Relaxed point defects in Sn2O3 (P21/c)

Each is one defect in a periodic cell, named by the atoms that it adds and removes. Nearby atoms may have rearranged, and its site needn't be the most stable one. Unless it was free, the lattice is the bulk crystal's, which may come from another functional.

Sn in place of one O atom (O47Sn33, charge -4), loosely relaxed in r2SCAN+rVV10:
80
Lattice="1.2419 9.6172 -5.6077 -1.2419 9.6172 5.6077 9.8067 0 5.5218" pbc="T T T"
O 1.613 8.67 -4.756
Sn 2.119 7.232 -3.384
Sn 2.183 12.034 -3.364
O 2.663 5.776 -2.025
O 2.685 10.469 -1.987
O 0.957 8.126 -1.931
Sn 4.554 9.624 -1.761
Sn 1.497 4.822 -0.636
Sn 1.485 9.603 -0.58
O 3.386 3.905 -0.361
O 3.375 8.667 -0.306
Sn 2.018 14.282 -0.263
O 4.066 13.655 -0.195
O 7.628 10.33 0.226
Sn 9.546 9.571 0.508
O 0.453 3.778 0.651
O 2.036 11.118 0.737
O 2.122 1.425 0.842
O 2.021 6.281 0.787
Sn 4 2.396 0.927
Sn 3.934 7.124 0.934
O 0.393 8.709 0.929
O 0.224 13.467 0.915
O 2.14 15.955 0.876
Sn 3.995 11.95 1.046
Sn 3.987 16.955 0.996
O 7.428 12.811 1.412
Sn 6.449 9.418 1.704
Sn 6.269 14.508 1.718
Sn 6.505 4.773 1.753
O 10.092 6.281 1.832
O 10.028 10.974 1.814
O 8.371 8.579 1.936
Sn 0.837 12.017 2.173
Sn 1.029 7.29 2.332
O 2.849 8.232 2.408
O 2.711 12.991 2.395
O 3.013 3.29 2.48
O 2.766 17.764 2.509
O 7.036 6.302 3.04
O 7.154 15.954 3.007
O 7.07 1.477 3.095
Sn 8.596 11.837 3.126
Sn 10.214 13.989 3.091
O 6.868 10.755 3.223
Sn 8.922 7.176 3.304
Sn 3.633 4.873 3.635
O 1.438 10.622 3.573
O -0.282 12.927 3.629
O 1.811 5.948 3.706
O -0.185 8.234 3.765
Sn 3.334 9.693 3.761
Sn 3.321 14.431 3.775
Sn 5.832 7.262 4.498
Sn 5.93 16.795 4.489
O 9.447 5.731 4.613
O 9.425 10.494 4.643
Sn 5.736 11.94 4.6
O 7.755 3.32 4.651
O 9.306 15.433 4.664
O 7.761 17.827 4.723
O 7.786 8.086 4.788
O 7.505 12.948 4.783
Sn 5.865 2.464 4.859
Sn 0.285 9.711 5.055
O 2.174 8.816 5.277
O 6.186 5.711 5.771
O 6.391 10.469 5.91
O 6.432 15.366 5.88
Sn 8.218 4.739 6.027
Sn 8.31 9.582 6.096
Sn 8.272 14.386 6.085
Sn 5.286 9.611 7.462
O 8.82 11.036 7.46
O 9.014 6.445 7.619
O 7.19 8.679 7.562
O 7.14 13.492 7.574
Sn 7.672 11.993 8.892
Sn 7.754 7.344 8.973
O 8.229 10.539 10.26

Sn in place of one O atom (O47Sn33, charge +3, atomic moments summing to 0.7 μB), loosely relaxed in r2SCAN+rVV10:
80
Lattice="1.2419 9.6172 -5.6077 -1.2419 9.6172 5.6077 9.8067 0 5.5218" pbc="T T T"
O 1.546 8.66 -4.76
Sn 1.953 11.911 -3.485
Sn 2.064 7.195 -3.425
O 3.901 8.139 -3.13
O 2.601 5.775 -2.053
O 0.963 8.183 -1.964
O 2.658 10.685 -2.023
O 0.938 12.943 -1.996
Sn 4.506 9.645 -1.868
Sn 1.459 4.832 -0.636
Sn 1.477 9.655 -0.61
Sn 1.428 14.411 -0.616
O 3.355 3.979 -0.328
O 3.338 8.779 -0.339
O 3.31 13.587 -0.317
O 7.628 10.475 0.253
Sn 9.504 9.552 0.5
O 1.97 6.259 0.723
O 1.98 1.433 0.794
O 2.019 11.053 0.81
O 1.994 15.87 0.776
O 0.385 3.867 0.884
Sn 3.851 7.168 0.854
O 0.357 8.697 0.852
Sn 3.881 12.028 0.932
O 0.324 13.481 0.857
Sn 3.844 16.866 1.023
Sn 6.64 4.869 1.849
Sn 6.485 9.58 1.82
Sn 6.53 14.403 1.777
O 10.032 6.273 1.871
O 8.362 8.636 1.93
O 9.971 11.026 1.852
O 8.385 13.429 1.913
Sn 0.816 7.182 2.146
Sn 0.876 12.025 2.201
O 2.725 7.954 2.483
O 2.746 12.879 2.51
Sn 4.243 3.392 2.58
O 7.125 1.475 3.066
O 7.05 6.382 3.094
O 7.035 11.138 3.067
O 7.051 15.916 3.067
Sn 8.944 7.248 3.339
Sn 8.891 12.024 3.333
O 1.312 5.77 3.561
O -0.308 8.164 3.598
Sn 3.356 9.447 3.706
O -0.264 12.946 3.671
Sn 3.25 14.514 3.674
O 1.464 10.695 3.757
Sn 3.203 5.425 4.273
Sn 6.027 2.348 4.584
Sn 5.919 12.052 4.597
Sn 5.869 16.834 4.552
O 9.441 0.93 4.706
O 9.422 5.726 4.663
Sn 5.952 7.289 4.675
O 9.453 10.581 4.685
O 7.773 13.004 4.748
O 9.429 15.373 4.672
O 7.746 17.775 4.719
O 7.813 3.344 4.756
O 7.816 8.194 4.76
Sn 0.185 9.549 4.991
O 2.078 8.714 5.266
Sn 2.589 11.622 5.624
O 6.44 5.669 5.846
O 6.466 10.523 5.873
O 6.393 15.284 5.87
Sn 8.308 4.793 6.137
Sn 8.327 9.624 6.141
Sn 8.305 14.425 6.123
Sn 5.295 9.603 7.355
O 8.8 6.26 7.465
O 7.135 8.624 7.511
O 8.876 11.05 7.518
O 7.165 13.455 7.569
Sn 7.661 7.208 8.912
Sn 7.73 12 8.936

Sn in place of one O atom (O47Sn33, charge +1, atomic moments summing to 0.7 μB), loosely relaxed in r2SCAN+rVV10:
80
Lattice="1.2419 9.6172 -5.6077 -1.2419 9.6172 5.6077 9.8067 0 5.5218" pbc="T T T"
O 1.558 8.644 -4.782
Sn 2.076 7.2 -3.418
Sn 2.138 12.015 -3.413
O 3.894 8.14 -3.106
O 2.599 5.762 -2.041
O 0.958 8.157 -1.957
O 2.659 10.59 -1.999
O 0.953 12.958 -1.945
Sn 4.507 9.596 -1.81
Sn 1.453 4.809 -0.629
Sn 1.474 9.628 -0.605
Sn 1.434 14.427 -0.589
O 3.341 3.95 -0.31
O 3.324 8.726 -0.295
O 3.315 13.611 -0.269
O 7.679 10.515 0.261
Sn 9.558 9.607 0.52
O 2.004 1.405 0.729
O 1.959 6.239 0.734
O 0.341 3.868 0.842
O 2.01 11.067 0.776
O 2.014 15.876 0.794
Sn 3.838 7.14 0.907
O 0.341 8.691 0.856
Sn 3.869 12.033 0.947
O 0.322 13.492 0.876
Sn 3.888 16.884 1.046
Sn 6.568 4.847 1.809
Sn 6.528 9.584 1.794
Sn 6.531 14.416 1.775
O 10.043 6.267 1.865
O 8.41 8.668 1.939
O 10.107 11.079 1.857
O 8.389 13.438 1.914
Sn 0.803 7.172 2.156
Sn 0.86 12 2.19
O 2.695 7.952 2.479
O 2.728 12.864 2.519
Sn 4 3.312 2.645
O 7.083 11.129 3.048
O 7.11 1.504 3.071
O 7.037 6.378 3.066
O 7.052 15.935 3.066
Sn 8.936 7.231 3.32
Sn 8.95 12.019 3.306
O 1.289 5.761 3.563
O -0.32 8.153 3.603
O 1.392 10.575 3.599
Sn 3.296 9.518 3.665
O -0.272 12.941 3.652
Sn 3.233 14.477 3.714
Sn 3.207 5.472 4.29
Sn 5.995 2.378 4.581
O 9.42 5.73 4.649
Sn 5.948 12.055 4.556
Sn 5.888 16.85 4.57
O 7.79 3.365 4.734
Sn 5.948 7.296 4.658
O 9.454 10.562 4.672
O 7.804 12.993 4.729
O 9.427 15.385 4.681
O 7.75 17.806 4.738
O 7.828 8.186 4.753
Sn 0.209 9.558 4.975
O 2.089 8.685 5.239
Sn 2.682 11.605 5.741
O 6.431 5.671 5.84
O 6.456 10.526 5.85
O 6.411 15.299 5.86
Sn 8.302 4.797 6.125
Sn 8.312 9.622 6.127
Sn 8.299 14.418 6.121
Sn 5.275 9.643 7.353
O 8.776 6.272 7.46
O 7.123 8.65 7.52
O 8.834 11.078 7.473
O 7.142 13.461 7.552
Sn 7.655 7.229 8.926
Sn 7.714 12.016 8.925
O 8.2 10.539 10.268

Sn in place of one O atom (O47Sn33, charge -1, atomic moments summing to 0.6 μB), loosely relaxed in r2SCAN+rVV10:
80
Lattice="1.2419 9.6172 -5.6077 -1.2419 9.6172 5.6077 9.8067 0 5.5218" pbc="T T T"
O 1.587 8.647 -4.768
Sn 2.093 7.203 -3.408
Sn 2.237 12.059 -3.347
O 3.929 8.098 -3.085
O 2.585 5.734 -2.064
O 2.607 10.44 -2.011
O 0.96 8.104 -1.924
O 0.939 12.94 -1.885
Sn 4.503 9.577 -1.758
Sn 1.459 4.783 -0.62
Sn 1.467 9.584 -0.584
Sn 1.444 14.419 -0.569
O 3.352 3.958 -0.364
O 3.321 8.696 -0.216
O 3.321 13.646 -0.223
O 7.725 10.446 0.262
Sn 9.594 9.61 0.539
O 2.013 1.413 0.634
O 1.94 6.259 0.715
O 1.988 11.092 0.732
O 2.019 15.888 0.787
O 0.34 3.898 0.859
O 0.338 8.697 0.9
Sn 3.868 12.025 0.926
O 0.335 13.504 0.912
Sn 3.844 7.09 0.95
Sn 3.921 16.854 1.03
Sn 6.561 4.802 1.809
O 10.06 6.279 1.848
Sn 6.559 9.559 1.776
Sn 6.536 14.395 1.755
O 10.16 11.104 1.854
O 8.408 13.448 1.94
O 8.453 8.669 1.977
Sn 0.811 7.168 2.176
Sn 0.859 11.98 2.19
O 2.728 12.834 2.523
O 2.721 7.89 2.556
Sn 3.697 3.142 2.785
O 7.109 11.107 3.042
O 7.052 1.581 3.109
O 7.043 6.385 3.067
O 7.063 15.923 3.06
Sn 8.938 7.204 3.322
Sn 8.977 11.998 3.306
O 1.361 10.455 3.473
O 1.266 5.728 3.551
O -0.314 8.119 3.636
Sn 3.284 9.564 3.687
O -0.253 12.889 3.681
Sn 3.232 14.467 3.697
Sn 3.228 5.456 4.195
Sn 5.954 12.044 4.534
O 9.431 5.719 4.636
Sn 5.902 16.823 4.585
Sn 5.97 2.468 4.744
Sn 5.949 7.299 4.657
O 9.443 10.523 4.672
O 7.824 12.956 4.747
O 9.433 15.366 4.676
O 7.852 3.362 4.769
O 7.843 8.16 4.788
O 7.776 17.773 4.773
Sn 0.23 9.559 4.964
O 2.106 8.672 5.249
O 6.453 5.68 5.848
O 6.439 10.527 5.864
Sn 2.733 11.672 5.903
O 6.453 15.286 5.858
Sn 8.323 4.799 6.136
Sn 8.299 9.62 6.14
Sn 8.31 14.409 6.125
O 8.77 6.299 7.448
Sn 5.257 9.693 7.418
O 8.814 11.09 7.458
O 7.116 8.677 7.56
O 7.201 13.479 7.583
Sn 7.656 7.223 8.936
Sn 7.699 12.011 8.938
O 8.192 10.493 10.23

O in place of one Sn atom (O49Sn31, charge -2), relaxed in r2SCAN+rVV10:
80
Lattice="1.2419 9.6172 -5.6077 -1.2419 9.6172 5.6077 9.8067 0 5.5218" pbc="T T T"
Sn 2.197 7.178 -3.359
Sn 2.097 12.008 -3.325
O 2.598 5.714 -1.976
O 0.958 8.151 -2.001
O 0.843 13.021 -2.015
O 2.667 10.849 -1.756
Sn 1.508 9.552 -0.625
Sn 1.483 14.388 -0.603
Sn 1.488 4.754 -0.55
O 3.296 13.44 -0.434
O 3.335 3.858 -0.308
O 3.292 8.767 -0.2
Sn 3.859 11.465 0.05
O 7.694 10.431 0.296
Sn 9.593 9.52 0.563
O 1.944 1.423 0.826
O 0.281 3.803 0.846
O 1.961 6.215 0.797
O 0.31 8.59 0.826
O 1.923 10.976 0.791
O 0.319 13.441 0.832
O 2.005 15.787 0.768
O 0.351 18.225 0.843
Sn 3.83 7.212 0.895
Sn 3.825 2.352 1.026
Sn 3.848 16.812 1.006
Sn 6.525 4.78 1.736
Sn 6.472 14.4 1.747
Sn 6.473 9.528 1.831
O 8.34 13.337 1.824
O 10.105 6.25 1.87
O 8.391 8.609 1.945
O 10.084 11.009 1.895
Sn 0.853 7.183 2.232
Sn 0.969 12.028 2.207
O 2.634 3.423 2.353
O 2.705 8.043 2.528
O 2.753 12.867 2.507
O 2.759 17.624 2.482
O 7.089 6.278 3.043
O 7.023 11.106 3.047
O 7.068 15.917 3.043
Sn 8.955 7.172 3.32
Sn 8.9 11.981 3.308
O 1.328 5.747 3.582
O 1.363 10.561 3.615
O -0.307 8.161 3.657
Sn 3.229 9.623 3.729
O -0.262 12.937 3.656
Sn 3.24 14.357 3.733
Sn 3.288 4.793 3.767
O 4.445 2.877 4.259
Sn 5.896 7.179 4.541
Sn 6.19 2.267 4.621
O 9.427 10.492 4.627
Sn 5.887 12.012 4.59
Sn 5.863 16.816 4.55
O 7.82 3.388 4.678
O 9.448 5.707 4.679
O 7.786 8.128 4.729
O 7.766 12.972 4.714
O 9.437 15.358 4.675
O 7.763 17.788 4.739
Sn 0.245 9.604 5.041
O 2.104 8.73 5.284
O 6.438 5.643 5.829
O 6.459 15.298 5.85
O 6.467 10.472 5.86
Sn 8.337 9.569 6.113
Sn 8.325 14.404 6.12
Sn 8.309 4.801 6.152
Sn 5.29 9.543 7.334
O 8.796 6.253 7.493
O 7.165 8.627 7.538
O 8.889 11.045 7.454
O 7.172 13.421 7.523
O 5.881 11.088 8.636
Sn 7.68 7.208 8.948
Sn 7.777 11.986 8.872
O 8.186 10.534 10.292

O in place of one Sn atom (O49Sn31, charge -4), loosely relaxed in r2SCAN+rVV10:
80
Lattice="1.2419 9.6172 -5.6077 -1.2419 9.6172 5.6077 9.8067 0 5.5218" pbc="T T T"
O 1.541 8.642 -4.746
Sn 2.163 7.219 -3.368
Sn 2.123 11.973 -3.345
O 2.578 5.71 -2.031
O 0.89 13.022 -1.99
O 0.971 8.148 -1.944
O 2.58 10.749 -1.882
Sn 1.569 9.618 -0.617
Sn 1.456 14.421 -0.611
Sn 1.503 4.789 -0.531
O 3.309 13.504 -0.371
O 3.341 3.939 -0.295
O 3.3 8.781 -0.108
O 7.621 10.41 0.179
Sn 9.526 9.606 0.49
O 1.974 15.832 0.741
O 1.98 1.399 0.818
O 1.989 6.248 0.821
O 1.939 11.064 0.824
Sn 3.834 11.897 0.821
O 0.324 3.817 0.866
O 0.335 8.675 0.86
O 0.319 13.474 0.858
Sn 3.937 2.184 1.022
Sn 3.869 7.245 0.971
Sn 3.868 16.806 1.039
Sn 6.516 14.37 1.724
Sn 6.545 4.781 1.807
Sn 6.519 9.577 1.753
O 10.033 11.076 1.844
O 10.086 6.271 1.868
O 8.409 8.638 1.936
O 8.39 13.444 1.937
Sn 0.848 7.216 2.216
Sn 0.864 12.024 2.242
O 2.713 3.343 2.371
O 2.738 12.88 2.46
O 2.75 17.591 2.504
O 2.712 8.036 2.601
O 4.751 1.289 2.778
O 7.075 11.111 3.039
O 7.102 6.318 3.073
O 7.063 15.886 3.052
Sn 8.967 7.214 3.33
Sn 8.928 12.003 3.326
O 1.347 5.734 3.56
O 1.352 10.547 3.605
Sn 3.238 4.798 3.712
O -0.29 8.125 3.689
O -0.272 12.956 3.689
Sn 3.238 9.638 3.815
Sn 3.221 14.404 3.786
Sn 5.712 2.281 4.383
Sn 5.883 16.839 4.534
Sn 5.928 7.238 4.595
Sn 5.888 12.009 4.568
O 7.778 3.388 4.701
O 9.474 5.745 4.693
O 7.801 8.182 4.735
O 9.446 10.541 4.678
O 7.777 12.972 4.745
O 9.42 15.359 4.658
O 7.787 17.758 4.731
Sn 0.238 9.587 5.063
O 2.093 8.714 5.314
O 6.468 5.714 5.876
O 6.432 10.517 5.883
O 6.433 15.304 5.863
Sn 8.308 4.749 6.111
Sn 8.31 9.621 6.145
Sn 8.306 14.424 6.123
Sn 5.146 9.632 7.45
O 8.832 6.236 7.47
O 7.2 8.633 7.538
O 8.842 11.095 7.495
O 7.184 13.458 7.55
O 5.985 11.021 8.738
Sn 7.675 7.202 8.893
Sn 7.708 12.029 8.971
O 8.24 10.548 10.312

O in place of one Sn atom (O49Sn31, charge -6), loosely relaxed in r2SCAN+rVV10:
80
Lattice="1.2419 9.6172 -5.6077 -1.2419 9.6172 5.6077 9.8067 0 5.5218" pbc="T T T"
O 1.499 8.663 -4.783
Sn 2.026 7.217 -3.346
Sn 2.093 12.016 -3.268
O 3.865 8.148 -3.148
O 2.581 5.701 -2.036
O 0.947 8.114 -1.968
O 0.859 13.045 -1.963
O 2.995 10.954 -1.811
Sn 4.607 9.519 -1.734
Sn 1.406 14.472 -0.574
Sn 1.465 4.821 -0.549
O 3.295 3.849 -0.352
O 3.226 13.541 -0.383
O 3.409 8.72 -0.319
O 6.055 8.392 0.128
Sn 3.483 11.504 0.296
O 7.684 10.614 0.36
Sn 9.477 9.618 0.518
O 1.621 11.064 0.734
O 1.99 6.218 0.825
O 1.955 15.883 0.832
O 1.952 1.439 0.864
O 0.305 3.824 0.864
Sn 3.942 7.275 0.926
O 0.197 8.58 0.893
O 0.232 13.573 0.874
Sn 3.826 2.411 1.027
Sn 3.827 16.859 1.027
Sn 6.447 4.907 1.709
Sn 6.543 14.376 1.706
O 9.966 6.279 1.832
Sn 6.424 9.507 1.845
O 8.398 13.407 1.83
O 10.1 11.078 1.872
O 8.376 8.708 1.972
Sn 0.836 7.265 2.164
Sn 0.811 12.061 2.206
O 2.656 3.509 2.364
O 2.705 8.134 2.515
O 2.669 12.85 2.453
O 6.882 11.398 2.913
O 7.033 1.489 3.046
O 7.091 6.35 3.028
O 7.244 15.801 2.979
Sn 8.851 12.016 3.277
Sn 8.962 7.307 3.373
O 1.322 5.86 3.628
O -0.316 8.175 3.697
O 1.304 10.618 3.656
O -0.351 12.993 3.675
Sn 3.215 14.325 3.691
Sn 3.174 4.903 3.786
Sn 3.192 9.681 3.777
Sn 5.774 16.85 4.317
Sn 5.889 7.258 4.508
O 9.149 10.588 4.541
Sn 5.841 2.365 4.572
Sn 5.875 12.077 4.581
O 9.386 0.968 4.672
O 7.73 3.387 4.691
O 9.425 5.725 4.665
O 7.708 13.124 4.66
O 9.431 15.467 4.705
O 7.683 17.831 4.674
O 7.73 8.145 4.768
Sn 0.171 9.648 5.049
O 2.032 8.751 5.319
O 6.441 5.681 5.777
O 6.458 10.531 5.827
O 6.334 15.38 5.765
Sn 8.305 4.803 6.107
Sn 8.404 9.644 6.074
Sn 8.211 14.496 6.073
Sn 5.286 9.6 7.3
O 8.822 6.211 7.518
O 7.15 8.686 7.512
O 8.761 11.125 7.498
O 7.069 13.48 7.478
Sn 7.678 7.264 8.9
Sn 7.629 12.063 8.896

O in place of one Sn atom (O49Sn31, charge -1, atomic moments summing to 0.8 μB), loosely relaxed in r2SCAN+rVV10:
80
Lattice="1.2419 9.6172 -5.6077 -1.2419 9.6172 5.6077 9.8067 0 5.5218" pbc="T T T"
Sn 2.202 7.166 -3.383
Sn 2.088 12.019 -3.365
O 2.606 5.703 -2.004
O 0.975 8.129 -1.998
O 0.853 13.022 -2.029
O 2.637 10.837 -1.784
O 5.582 12.362 -0.983
Sn 1.494 4.774 -0.567
Sn 1.47 9.527 -0.629
Sn 1.465 14.401 -0.62
O 3.267 13.414 -0.422
O 3.331 3.868 -0.304
O 3.336 8.911 -0.154
Sn 3.734 11.438 -0.081
O 7.707 10.412 0.308
Sn 9.603 9.513 0.557
O 2.015 15.797 0.738
O 1.936 1.432 0.803
O 0.299 3.833 0.846
O 1.985 6.264 0.758
O 0.304 8.59 0.826
O 1.911 10.983 0.779
O 0.323 13.446 0.826
O 0.361 18.229 0.837
Sn 3.848 7.273 0.894
Sn 3.825 2.332 0.98
Sn 3.855 16.828 1.003
Sn 6.533 4.772 1.74
O 8.338 13.325 1.805
Sn 6.471 14.406 1.752
O 10.108 6.247 1.864
Sn 6.519 9.513 1.856
O 10.09 11.007 1.888
O 8.408 8.604 1.957
Sn 0.865 7.176 2.227
Sn 0.965 12.052 2.217
O 2.678 3.35 2.402
O 2.709 8.055 2.524
O 2.769 12.852 2.503
O 2.759 17.615 2.489
O 7.076 1.493 3.029
O 7.096 6.276 3.039
O 7.074 15.922 3.041
O 7.033 11.101 3.055
Sn 8.961 7.16 3.32
Sn 8.905 11.986 3.302
O 1.366 5.722 3.565
O 1.365 10.57 3.605
O -0.292 8.146 3.655
Sn 3.231 9.639 3.732
O -0.274 12.947 3.655
Sn 3.249 14.353 3.727
Sn 3.281 4.756 3.79
Sn 5.911 7.181 4.533
Sn 5.868 16.813 4.548
O 9.428 10.492 4.625
Sn 5.893 12.018 4.593
Sn 6.191 2.259 4.655
O 7.803 3.401 4.671
O 9.451 5.713 4.684
O 7.787 8.137 4.722
O 7.774 12.973 4.708
O 9.434 15.359 4.668
O 7.769 17.78 4.744
Sn 0.244 9.604 5.022
O 2.108 8.747 5.284
O 6.439 5.658 5.834
O 6.454 15.289 5.85
O 6.461 10.478 5.87
Sn 8.328 9.579 6.116
Sn 8.322 14.402 6.115
Sn 8.307 4.809 6.153
Sn 5.282 9.538 7.335
O 8.811 6.248 7.5
O 7.168 8.641 7.547
O 8.894 11.051 7.451
O 7.168 13.412 7.514
Sn 7.683 7.213 8.943
Sn 7.766 11.986 8.866
O 8.177 10.532 10.277

O in place of one Sn atom (O49Sn31, charge -3, atomic moments summing to 0.7 μB), loosely relaxed in r2SCAN+rVV10:
80
Lattice="1.2419 9.6172 -5.6077 -1.2419 9.6172 5.6077 9.8067 0 5.5218" pbc="T T T"
O 1.574 8.61 -4.753
Sn 2.194 7.182 -3.351
Sn 2.068 11.997 -3.357
O 2.609 5.728 -1.958
O 0.957 8.16 -1.99
O 0.865 13.014 -2.003
O 2.634 10.83 -1.778
Sn 1.47 9.555 -0.608
Sn 1.517 14.378 -0.597
Sn 1.51 4.743 -0.526
O 3.318 13.376 -0.451
O 3.357 3.862 -0.281
O 3.284 8.792 -0.21
Sn 3.91 11.36 -0.071
O 7.674 10.393 0.23
Sn 9.562 9.532 0.532
O 0.255 3.784 0.815
O 1.966 6.241 0.801
O 1.957 10.973 0.79
O 0.338 13.435 0.83
O 2.023 15.776 0.787
O 1.969 1.392 0.865
Sn 3.841 7.231 0.893
O 0.298 8.6 0.855
Sn 3.867 16.816 1.015
Sn 3.869 2.348 1.153
Sn 6.548 4.778 1.745
Sn 6.494 14.358 1.707
Sn 6.489 9.559 1.781
O 10.115 6.25 1.877
O 8.394 8.612 1.949
O 10.054 11.014 1.89
O 8.388 13.404 1.886
O 2.513 3.535 2.234
Sn 0.963 12.016 2.21
Sn 0.871 7.181 2.259
O 2.717 8.069 2.522
O 2.734 12.865 2.539
O 2.754 17.635 2.474
O 7.035 11.124 3.037
O 7.079 15.88 3.038
O 7.096 1.534 3.126
O 7.101 6.284 3.055
Sn 8.96 7.183 3.326
Sn 8.905 11.999 3.32
O 1.393 5.761 3.624
O 1.351 10.541 3.611
O 4.293 2.484 3.665
Sn 3.325 4.671 3.747
O -0.301 8.147 3.678
Sn 3.234 9.649 3.745
O -0.26 12.942 3.662
Sn 3.246 14.346 3.765
Sn 5.901 7.199 4.543
Sn 5.871 16.794 4.525
O 9.411 10.505 4.649
Sn 5.889 12.01 4.593
Sn 5.992 2.424 4.711
O 7.819 3.435 4.67
O 9.481 5.743 4.69
O 7.784 8.149 4.739
O 7.773 12.967 4.736
O 9.465 15.347 4.677
O 7.775 17.752 4.736
Sn 0.248 9.6 5.064
O 2.107 8.72 5.282
O 6.463 5.708 5.861
O 6.454 10.489 5.894
O 6.478 15.302 5.854
Sn 8.313 4.815 6.127
Sn 8.317 9.583 6.144
Sn 8.344 14.406 6.124
Sn 5.277 9.634 7.444
O 8.828 6.247 7.498
O 8.87 11.06 7.477
O 7.187 13.432 7.522
O 7.157 8.643 7.569
Sn 7.685 7.185 8.937
Sn 7.742 12.006 8.917
O 8.204 10.537 10.309

O in place of one Sn atom (O49Sn31, charge -5, atomic moments summing to 0.7 μB), loosely relaxed in r2SCAN+rVV10:
80
Lattice="1.2419 9.6172 -5.6077 -1.2419 9.6172 5.6077 9.8067 0 5.5218" pbc="T T T"
O 1.505 8.67 -4.785
Sn 2.013 7.218 -3.353
Sn 2.1 12.018 -3.277
O 2.575 5.715 -2.035
O 0.938 8.129 -1.981
O 0.87 13.039 -1.966
Sn 4.583 9.496 -1.764
O 3.013 10.947 -1.822
Sn 1.452 4.823 -0.555
Sn 1.401 14.473 -0.591
O 3.301 3.87 -0.353
O 3.229 13.542 -0.391
O 3.436 8.69 -0.325
O 6.084 8.304 0.165
O 7.688 10.615 0.327
Sn 3.507 11.514 0.274
Sn 9.496 9.63 0.534
O 1.966 6.215 0.821
O 1.664 11.059 0.759
O 1.927 15.889 0.807
O 1.956 1.438 0.858
O 0.299 3.823 0.861
Sn 3.904 7.229 0.931
O 0.186 8.571 0.887
O 0.249 13.567 0.868
Sn 3.824 2.416 1.011
Sn 3.796 16.843 0.969
Sn 6.518 14.366 1.712
Sn 6.452 4.88 1.752
O 9.955 6.284 1.832
Sn 6.448 9.592 1.775
O 10.099 11.091 1.873
O 8.382 13.425 1.861
O 8.359 8.732 1.973
Sn 0.821 7.264 2.164
Sn 0.837 12.072 2.209
O 2.659 3.508 2.356
O 2.627 17.746 2.434
O 2.695 8.127 2.501
O 2.691 12.888 2.469
O 6.896 11.357 2.93
O 7.043 1.493 3.043
O 7.085 6.357 3.034
O 7.153 15.871 2.98
Sn 8.864 12.021 3.295
Sn 8.953 7.319 3.381
O 1.321 5.863 3.623
O -0.322 8.171 3.702
Sn 3.185 9.689 3.735
O 1.308 10.628 3.655
O -0.343 12.998 3.672
Sn 3.207 14.371 3.703
Sn 3.174 4.904 3.774
Sn 5.848 16.805 4.427
Sn 5.851 2.383 4.542
Sn 5.887 7.236 4.524
O 9.169 10.59 4.551
Sn 5.872 12.077 4.584
O 9.388 0.964 4.674
O 7.732 3.387 4.694
O 9.411 5.732 4.671
O 7.702 13.119 4.661
O 9.4 15.445 4.686
O 7.687 17.825 4.696
O 7.71 8.162 4.763
Sn 0.176 9.65 5.041
O 2.043 8.759 5.292
O 6.427 5.678 5.803
O 6.456 10.539 5.832
O 6.348 15.337 5.794
Sn 8.299 4.797 6.116
Sn 8.407 9.653 6.079
Sn 8.228 14.466 6.098
Sn 5.294 9.613 7.299
O 8.8 6.207 7.528
O 7.15 8.694 7.523
O 8.781 11.131 7.499
O 7.074 13.466 7.492
Sn 7.673 7.267 8.9
Sn 7.645 12.055 8.902
